Relaxed structures from a DFT study of a free-standing (-111) film of 5 cation layers cut from monoclinic (P21/c) HfO2; at +1.5% biaxial strain, bare

They can include metastable forms, forms that only their symmetry keeps from distorting, and reference structures, such as a clean host or a free molecule. Many lattices were held, and may come from another functional. Learned potentials proposed many of the starting structures, and made any amorphous part.

A bulk crystal (HfO2), relaxed in r2SCAN+rVV10 with the lattice of the film's plane held:
{"group": "P-1", "cell": {"a": 5.12, "b": 5.203, "c": 5.294, "alpha": 89.0, "beta": 81.41, "gamma": 88.87}, "sites": [["Hf", "2i", 0.2756, 0.0392, 0.7925], ["Hf", "2i", 0.276, 0.4571, 0.2905], ["O", "2i", 0.071, 0.1654, 0.156], ["O", "2i", 0.0717, 0.3347, 0.6548], ["O", "2i", 0.4464, 0.7585, 0.5212], ["O", "2i", 0.4513, 0.742, 0.0229]]}

A film (20 Hf and 40 O atoms), relaxed in r2SCAN+rVV10:
60
Lattice="6.7932 0 0 3.2695 6.6062 0 0 0 28.9" pbc="T T F"
O 8.655 4.274 7.006
O 5.639 3.404 7.473
O 0.326 0.032 7.58
O 3.47 2.241 7.948
Hf 3.617 4.366 7.899
O 7.347 6.446 8.141
Hf 5.476 1.442 8.15
Hf 2.142 0.728 8.436
Hf 7.267 4.367 8.416
O 7.475 2.192 8.926
O 5.246 5.338 9.113
O 2.41 4.499 9.473
O 5.256 1.709 10.1
O 2.428 0.983 10.484
O 7.003 4.145 10.691
Hf 7.221 1.931 11.007
Hf 5.471 5.513 11.227
O 3.513 6.479 11.176
Hf 8.984 4.907 11.444
O 4.145 3.967 11.532
Hf 3.943 1.934 11.695
O 7.469 6.323 11.997
O 1.96 2.851 12.18
O 5.882 2.092 12.545
O 5.283 5.932 13.232
O 9.221 5.131 13.621
O 3.705 1.696 13.802
Hf 7.215 6.065 14.119
O 7.038 4.021 14.281
Hf 2.19 3.11 14.362
Hf 5.718 2.449 14.539
O 0.87 1.538 14.619
Hf 3.962 6.101 14.781
O 4.202 3.863 15.098
O 5.48 0.428 15.279
O 5.894 6.234 15.669
O 2.026 3.467 16.355
O 5.947 2.709 16.72
O 3.708 5.842 16.903
Hf 3.965 3.625 17.205
O 3.763 1.592 17.368
Hf 5.717 0.653 17.456
Hf 2.437 0.046 17.673
O 7.665 5.686 17.725
Hf 7.48 3.628 17.893
O 0.905 1.414 18.209
O 5.48 4.576 18.417
O 2.652 3.85 18.8
O 5.498 1.062 19.427
O 2.662 0.222 19.787
O 7.227 3.368 19.974
Hf 0.641 1.193 20.484
Hf 5.766 4.832 20.464
Hf 2.432 4.118 20.75
O 3.83 5.721 20.758
Hf 4.291 1.195 21.001
O 4.438 3.319 20.954
O 7.583 5.528 21.32
O 2.269 2.155 21.427
O 6.047 1.285 21.894
